Relaxed surfaces of La3Si2Co4B2Br (P4/mmm)

Miller indices refer to the conventional cell with roughly a = 3.8 Å, c = 15.0 Å. A slab's termination, or an adsorbate's site, needn't be the most stable one. Unless it was free, the lattice is the bulk crystal's, which may come from another functional.

A (203) slab (12 B, 6 Br, 24 Co, 18 La and 12 Si atoms), relaxed in r2SCAN with the first 31 atoms held:
72
Lattice="3.7394 0 0 0 31.5322 0 0 0 26.9405" pbc="T T F"
Si 1.87 14.594 11.416
Co 1.87 9.813 11.596
Co 0 25.579 11.596
Br 0 20.656 11.723
Co 0 15.733 11.849
Co 1.87 31.499 11.849
Si 1.87 26.718 12.03
B 0 0.707 12.131
La 1.87 7.022 12.535
La 0 12.44 12.597
La 1.87 17.858 12.659
B 0 24.174 13.062
Si 1.87 29.695 13.163
Co 0 9.148 13.344
Co 1.87 24.914 13.344
Br 0 4.225 13.47
Co 1.87 15.068 13.597
Co 0 30.834 13.597
Si 1.87 10.287 13.777
B 0 15.808 13.878
La 1.87 22.123 14.282
La 0 27.541 14.344
La 1.87 1.427 14.406
B 0 7.743 14.809
Si 1.87 13.264 14.911
Co 1.87 8.483 15.091
Co 0 24.249 15.091
Br 0 19.326 15.218
Co 0 14.402 15.344
Co 1.87 30.168 15.344
Si 1.87 25.387 15.525
Si 1.87 16.059 7.793
B 0 10.813 7.967
Co 1.87 11.128 8.288
Co 0 17.028 8.534
La 1.87 18.863 8.624
La 0 13.821 8.782
La 1.87 8.656 8.869
Si 1.87 31.233 9.494
B 0 25.532 9.661
Br 0 5.938 9.938
Co 1.87 25.964 9.934
Co 0 10.644 9.961
Co 1.87 16.439 10.147
Co 0 0.619 10.24
Si 1.87 11.774 10.393
La 1.87 2.512 10.464
B 0 17.086 10.451
La 1.87 23.501 10.67
La 0 28.987 10.653
B 0 9.209 11.343
B 0 30.757 15.598
La 0 10.995 16.292
La 1.87 5.94 16.48
La 1.87 16.526 16.521
B 0 22.883 16.477
Si 1.87 28.177 16.548
Co 0 7.83 16.701
Co 1.87 23.508 16.777
Br 0 2.466 17.002
Co 1.87 14.01 17
Co 0 29.321 16.984
B 0 14.388 17.272
Si 1.87 8.75 17.448
La 1.87 31.266 18.076
La 1.87 20.931 18.176
La 0 26.097 18.152
Co 0 22.87 18.38
Br 0 18.225 18.637
Co 1.87 28.77 18.658
B 0 29.072 18.98
Si 1.87 23.734 19.146

A (302) slab (18 B, 9 Br, 36 Co, 27 La and 18 Si atoms), relaxed in r2SCAN with the first 40 atoms held:
108
Lattice="3.7394 0 0 0 44.832 0 0 0 26.6741" pbc="T T F"
Co 1.87 31.828 11.348
B 0 10.352 11.507
B 0 32.609 11.48
Co 1.87 11.133 11.639
Si 1.87 0.635 11.759
La 1.87 23.73 11.874
Co 0 1.836 11.963
La 0 13.904 12.108
Br 0 36.32 12.108
La 1.87 4.079 12.342
Co 0 25.973 12.254
Si 1.87 27.174 12.457
Co 1.87 16.676 12.577
B 0 17.457 12.709
B 0 40.032 12.736
Co 1.87 40.813 12.868
Si 1.87 30.315 12.988
La 1.87 8.578 13.103
Co 0 31.516 13.192
Br 0 21.168 13.337
La 0 43.584 13.337
Co 0 10.821 13.483
La 1.87 33.759 13.571
Si 1.87 12.022 13.686
Co 1.87 1.524 13.806
B 0 2.305 13.938
B 0 24.88 13.965
Co 1.87 25.661 14.097
Si 1.87 15.163 14.217
La 1.87 38.258 14.332
Co 0 16.364 14.42
Br 0 6.016 14.566
La 0 28.432 14.566
Co 0 40.501 14.712
La 1.87 18.607 14.8
Si 1.87 41.702 14.915
Co 1.87 31.204 15.035
B 0 9.728 15.194
B 0 31.985 15.167
Co 1.87 10.509 15.326
B 0 11.744 7.816
Si 1.87 1.368 7.901
La 1.87 24.93 7.958
Co 1.87 12.087 8.087
La 0 14.64 8.088
La 1.87 4.289 8.258
Co 0 2.447 8.452
Si 1.87 27.822 8.555
Br 0 36.659 8.568
Co 0 26.642 8.731
B 0 17.532 8.894
Co 1.87 17.103 9.015
La 1.87 9.691 9.133
Si 1.87 31.047 9.089
B 0 40.803 9.232
La 1.87 34.02 9.416
Co 1.87 41.216 9.411
La 0 44.258 9.411
Co 0 32.055 9.65
Br 0 22.035 9.686
Co 0 11.65 9.858
Co 1.87 2.189 10.149
Si 1.87 12.915 10.083
B 0 2.861 10.318
B 0 25.606 10.345
La 1.87 38.818 10.304
Co 1.87 26.285 10.403
Si 1.87 15.553 10.536
La 1.87 19.095 10.653
La 0 29.098 10.686
Br 0 6.502 10.791
Co 0 16.799 10.765
Co 0 41.221 11.129
Si 1.87 42.412 11.266
Si 1.87 44.757 15.408
Co 0 1.116 15.545
Co 0 25.538 15.909
Br 0 35.835 15.883
La 0 13.239 15.988
La 1.87 23.242 16.022
Si 1.87 26.784 16.139
Co 1.87 16.052 16.271
B 0 16.731 16.329
La 1.87 3.519 16.37
B 0 39.476 16.356
Co 1.87 40.148 16.525
Si 1.87 29.422 16.591
Co 0 30.687 16.816
Co 0 10.282 17.025
Br 0 20.302 16.988
Co 1.87 1.121 17.263
La 1.87 8.317 17.259
La 0 42.911 17.263
B 0 1.534 17.443
La 1.87 32.646 17.541
Si 1.87 11.29 17.585
Co 1.87 25.234 17.659
B 0 24.805 17.78
Co 0 15.695 17.943
Br 0 5.678 18.106
Si 1.87 14.515 18.119
Co 0 39.89 18.223
La 1.87 38.048 18.416
La 0 27.696 18.586
Co 1.87 30.25 18.587
La 1.87 17.406 18.716
Si 1.87 40.969 18.773
B 0 30.593 18.858

A (101) slab (12 B, 6 Br, 24 Co, 18 La and 12 Si atoms), relaxed in r2SCAN with the first 26 atoms held:
72
Lattice="7.4788 0 0 0 15.2017 0 0 0 26.5135" pbc="T T F"
La 0 14.282 11.444
La 3.739 14.282 11.444
La 1.87 8.892 12.006
La 5.609 8.892 12.006
Co 1.87 1.805 12.136
Co 5.609 1.805 12.136
B 0 2.572 12.331
B 3.739 2.572 12.331
Co 0 11.097 12.565
Co 3.739 11.097 12.565
Si 1.87 12.278 12.865
Si 5.609 12.278 12.865
Br 0 6.221 13.257
Br 3.739 6.221 13.257
Si 1.87 0.164 13.649
Si 5.609 0.164 13.649
Co 0 1.345 13.948
Co 3.739 1.345 13.948
B 0 9.87 14.183
B 3.739 9.87 14.183
Co 1.87 10.637 14.377
Co 5.609 10.637 14.377
La 1.87 3.55 14.508
La 5.609 3.55 14.508
La 0 13.362 15.069
La 3.739 13.362 15.069
La 0 0.685 7.7
La 1.879 10.758 8.12
La 5.6 10.758 8.12
B 0 3.234 8.702
Co 1.863 2.793 8.813
Co 5.616 2.793 8.813
B 3.739 3.372 8.896
Si 1.87 13.592 9.024
Si 5.609 13.592 9.024
Co 0 12.304 9.104
Co 3.739 12.31 9.143
Br 0 7.313 9.777
Br 3.739 7.366 9.787
Si 1.909 0.936 10.011
Si 5.57 0.936 10.011
Co 0 2.104 10.403
Co 3.739 2.137 10.37
La 1.849 4.602 10.585
La 5.63 4.602 10.585
B 0 11.042 10.586
B 3.739 11.036 10.601
Co 1.868 11.691 10.72
Co 5.611 11.691 10.72
Co 1.871 0.751 15.793
Co 5.607 0.751 15.793
B 0 1.406 15.912
B 3.739 1.4 15.927
La 1.89 7.84 15.929
La 5.588 7.84 15.929
Co 0 10.305 16.144
Co 3.739 10.338 16.111
Si 1.83 11.506 16.502
Si 5.648 11.506 16.502
Br 0 5.076 16.727
Br 3.739 5.129 16.737
Co 0 0.132 17.37
Co 3.739 0.138 17.41
Si 1.869 14.051 17.489
Si 5.609 14.051 17.489
B 0 9.07 17.618
Co 1.876 9.649 17.7
Co 5.602 9.649 17.7
B 3.739 9.208 17.812
La 1.86 1.685 18.394
La 5.618 1.685 18.394
La 3.739 11.757 18.813

A (201) slab (12 B, 6 Br, 24 Co, 18 La and 12 Si atoms), relaxed in r2SCAN with the first 26 atoms held:
72
Lattice="3.7394 0 0 0 29.7055 0 0 0 26.4817" pbc="T T F"
Br 0 21.455 11.242
La 1.87 8.866 11.53
B 0 25.19 11.716
Co 0 11.122 11.816
Co 1.87 25.975 11.816
Si 1.87 12.331 11.969
La 0 28.764 12.17
Si 1.87 15.491 12.37
Co 1.87 1.847 12.524
Co 0 16.7 12.524
B 0 2.633 12.623
La 1.87 18.957 12.81
Br 0 6.367 13.097
La 1.87 23.483 13.384
B 0 10.102 13.571
Co 1.87 10.887 13.671
Co 0 25.74 13.671
Si 1.87 26.949 13.824
La 0 13.676 14.025
Si 1.87 0.403 14.225
Co 0 1.612 14.379
Co 1.87 16.465 14.379
B 0 17.25 14.478
La 1.87 3.869 14.665
Br 0 20.985 14.952
La 1.87 8.395 15.239
La 1.87 10.092 7.492
B 0 26.386 7.979
Si 1.87 12.977 8.09
La 0 29.302 8.123
Co 1.87 26.751 8.234
Co 0 11.764 8.288
Si 1.87 15.817 8.451
La 1.87 18.761 8.545
B 0 2.522 8.798
Co 1.87 2.104 8.936
Co 0 16.947 8.939
La 1.87 24.398 9.38
Br 0 6.966 9.493
B 0 10.708 9.91
Co 1.87 11.4 9.947
Co 0 26.402 10.022
La 0 14.158 10.24
Si 1.87 27.679 10.186
Si 1.87 0.634 10.53
La 1.87 4.176 10.472
Co 1.87 16.899 10.642
Co 0 1.885 10.704
B 0 17.587 10.771
B 0 24.748 15.354
Co 0 10.823 15.456
Co 1.87 25.432 15.507
Si 1.87 12.044 15.748
Si 1.87 14.873 15.995
Co 0 16.106 16.146
La 0 28.224 16.139
Co 1.87 1.39 16.236
B 0 2.067 16.26
Br 0 5.576 16.74
La 1.87 18.331 16.977
B 0 9.78 17.05
Co 1.87 10.32 17.121
Co 0 25.208 17.205
La 1.87 23.237 17.475
Si 1.87 26.212 17.744
Co 0 1.144 17.931
Co 1.87 15.884 17.914
La 0 13.439 17.99
B 0 16.323 18.154
Si 1.87 29.695 18.173
Br 0 20.66 18.515
La 1.87 2.913 18.586

A (301) slab (18 B, 9 Br, 36 Co, 27 La and 18 Si atoms), relaxed in r2SCAN with the first 40 atoms held:
108
Lattice="3.7394 0 0 0 44.3617 0 0 0 26.6259" pbc="T T F"
La 0 29.049 11.354
La 1.87 9.142 11.546
Co 1.87 31.85 11.591
Co 0 11.408 11.738
B 0 32.639 11.657
Si 1.87 12.622 11.841
Br 0 36.39 11.975
Si 1.87 15.796 12.109
Co 0 17.011 12.212
B 0 40.141 12.292
La 1.87 19.277 12.403
Co 1.87 40.93 12.359
La 0 43.731 12.596
Co 1.87 2.171 12.833
La 1.87 23.824 12.788
B 0 2.96 12.9
Co 0 26.09 12.98
Si 1.87 27.304 13.083
Br 0 6.711 13.217
Si 1.87 30.479 13.351
B 0 10.462 13.534
Co 0 31.693 13.454
Co 1.87 11.251 13.601
La 1.87 33.959 13.646
La 0 14.052 13.838
La 1.87 38.506 14.03
Co 1.87 16.853 14.075
B 0 17.642 14.142
Co 0 40.772 14.222
Si 1.87 41.987 14.325
Br 0 21.393 14.459
Si 1.87 0.799 14.593
Co 0 2.013 14.696
B 0 25.144 14.776
Co 1.87 25.933 14.843
La 1.87 4.28 14.888
La 0 28.734 15.08
La 1.87 8.826 15.272
Co 1.87 31.535 15.317
B 0 32.324 15.384
La 1.87 10.183 7.47
Si 1.87 13.095 7.937
La 1.87 18.907 8.146
Co 0 11.896 8.186
Si 1.87 15.962 8.181
Co 1.87 32.481 8.23
B 0 32.928 8.233
Br 0 36.885 8.43
La 0 44.124 8.535
Co 0 17.111 8.617
La 1.87 24.982 8.621
B 0 41.16 8.568
Co 1.87 41.532 8.781
B 0 2.681 9.068
Co 1.87 2.261 9.228
Si 1.87 27.86 9.227
Co 0 26.641 9.43
Br 0 7.176 9.576
Si 1.87 30.697 9.577
La 1.87 34.506 9.714
Co 0 31.889 9.831
La 1.87 39.14 9.837
B 0 10.912 9.852
Co 1.87 11.604 9.859
La 0 14.373 10.031
Co 1.87 17.13 10.322
B 0 17.819 10.422
Co 0 41.305 10.571
La 1.87 4.404 10.668
Si 1.87 42.553 10.678
Br 0 21.686 10.829
Si 1.87 0.88 10.898
Co 0 2.139 11.012
B 0 25.614 11.073
Co 1.87 26.314 11.098
Co 0 11.264 15.383
Si 1.87 12.499 15.617
Br 0 36.249 15.65
Si 1.87 15.303 15.753
Co 0 16.541 15.859
B 0 39.953 15.997
Co 1.87 40.64 16.102
La 0 43.406 16.443
Co 1.87 1.822 16.574
B 0 2.502 16.581
La 1.87 18.77 16.571
Co 0 25.894 16.635
Br 0 6.118 16.827
Si 1.87 27.134 16.761
La 1.87 23.476 16.897
B 0 10.307 17.03
Co 0 31.095 16.986
Co 1.87 10.85 17.073
Si 1.87 29.843 17.421
Co 1.87 16.36 17.639
La 1.87 32.818 17.705
La 0 13.925 17.817
Co 0 40.62 17.809
B 0 16.805 17.858
Br 0 21.022 18.039
La 1.87 38.79 18.219
Co 0 1.558 18.257
Si 1.87 41.745 18.258
Co 1.87 25.631 18.361
Si 1.87 0.379 18.52
B 0 25.109 18.481
La 1.87 3.311 18.918
La 0 27.851 19.056

A (101) slab (6 B, 3 Br, 12 Co, 9 La and 6 Si atoms), relaxed in r2SCAN with the first 12 atoms held:
36
Lattice="3.7394 0 0 0 15.2017 0 0 0 25.9523" pbc="T T F"
La 1.87 7.973 11.444
Co 1.87 0.885 11.575
B 0 1.653 11.77
Co 0 10.177 12.004
Si 1.87 11.358 12.304
Br 0 5.301 12.696
Si 1.87 14.446 13.087
Co 0 0.425 13.387
B 0 8.95 13.621
Co 1.87 9.717 13.816
La 1.87 2.63 13.947
La 0 12.442 14.508
La 1.87 9.649 7.585
Co 1.87 2.102 8.353
B 0 2.528 8.389
Si 1.87 12.439 8.534
Co 0 11.225 8.567
Br 0 6.485 9.201
Si 1.87 0.129 9.389
Co 0 1.244 9.83
La 1.87 3.782 10.148
B 0 10.016 10.062
Co 1.87 10.688 10.183
La 0 13.389 10.794
Co 1.87 15.047 15.229
B 0 0.445 15.37
La 1.87 6.98 15.443
Co 0 9.373 15.582
Si 1.87 10.578 15.921
Br 0 4.19 16.17
Co 0 14.335 16.829
Si 1.87 13.033 17.04
Co 1.87 8.809 17.241
B 0 8.266 17.271
La 1.87 0.719 17.788
La 0 10.846 18.316

A (113) slab (10 B, 5 Br, 20 Co, 15 La and 10 Si atoms), relaxed in r2SCAN with the first 20 atoms held:
60
Lattice="5.2883 0 0 2.6441 16.7342 0 0 0 26.8719" pbc="T T F"
La 2.644 1.971 11.395
Co 3.966 16.076 11.481
Co 6.61 16.076 11.481
B 2.644 8.548 11.933
Si 2.644 14.376 12.067
Br 5.288 3.98 12.476
Si 5.288 10.318 12.886
B 5.288 16.146 13.02
Co 3.966 8.619 13.472
Co 6.61 8.619 13.472
La 2.644 5.989 13.558
La 2.644 11.721 13.64
La 5.288 0.718 13.723
Co 3.966 14.823 13.809
Co 6.61 14.823 13.809
B 5.288 7.295 14.261
Si 5.288 13.123 14.395
Br 2.644 2.727 14.805
Si 2.644 9.065 15.214
B 2.644 14.893 15.348
Br 5.288 7.423 7.825
Si 5.288 13.107 7.982
La 2.644 9.557 8.284
B 2.644 2 8.637
La 5.288 3.042 8.589
La 2.644 14.57 8.604
Co 4.069 11.546 9.04
Co 6.507 11.546 9.04
Co 1.368 0.738 9.275
Co 3.921 0.738 9.275
Si 5.288 15.681 9.672
B 5.288 10.261 9.789
Br 2.644 5.417 10.322
B 5.288 0.64 10.697
Si 2.644 11.787 10.666
La 5.288 7.432 10.973
Co 3.914 9.942 11.174
Co 6.662 9.942 11.174
La 5.288 13.101 11.326
Co 1.313 7.365 15.78
Co 3.975 7.365 15.78
La 5.288 10.37 15.95
Co 3.923 13.517 16.112
Co 6.654 13.517 16.112
La 5.288 4.538 16.171
La 5.288 16.041 16.205
B 2.644 6.15 16.641
Si 2.644 11.683 16.599
Br 5.288 1.205 16.992
Si 5.288 7.833 17.579
B 5.288 13.326 17.551
Co 1.27 6.06 18.066
Co 4.018 6.06 18.066
Co 4.082 11.935 18.231
Co 6.495 11.935 18.231
La 2.644 8.931 18.621
B 5.288 4.874 18.914
La 2.644 13.713 19.036
Si 5.288 10.346 19.309
La 2.644 4.457 19.674

A (100) slab (6 B, 3 Br, 12 Co, 9 La and 6 Si atoms), relaxed in r2SCAN with the first 12 atoms held:
36
Lattice="3.7394 0 0 0 14.7346 0 0 0 24.9885" pbc="T T F"
Si 1.87 1.593 11.559
Co 0 2.811 11.559
La 1.87 5.086 11.559
La 1.87 9.649 11.559
Co 0 11.923 11.559
Si 1.87 13.142 11.559
La 0 0 13.429
Co 1.87 2.811 13.429
B 0 3.603 13.429
Br 0 7.367 13.429
B 0 11.132 13.429
Co 1.87 11.923 13.429
La 1.87 4.321 7.333
La 1.87 10.414 7.333
Si 1.87 1.392 7.627
Si 1.87 13.343 7.627
Co 0 2.584 7.969
Co 0 12.15 7.969
La 0 0 9.638
Co 1.87 2.76 9.662
B 0 3.455 9.704
B 0 11.279 9.704
Co 1.87 11.975 9.662
Br 0 7.367 9.778
Co 0 2.623 15.229
Co 0 12.111 15.229
Si 1.87 1.367 15.252
Si 1.87 13.368 15.252
La 1.87 4.931 15.746
La 1.87 9.803 15.746
Co 1.87 2.622 17.014
Br 0 7.367 16.999
Co 1.87 12.112 17.014
B 0 3.052 17.166
B 0 11.683 17.166
La 0 0 17.462
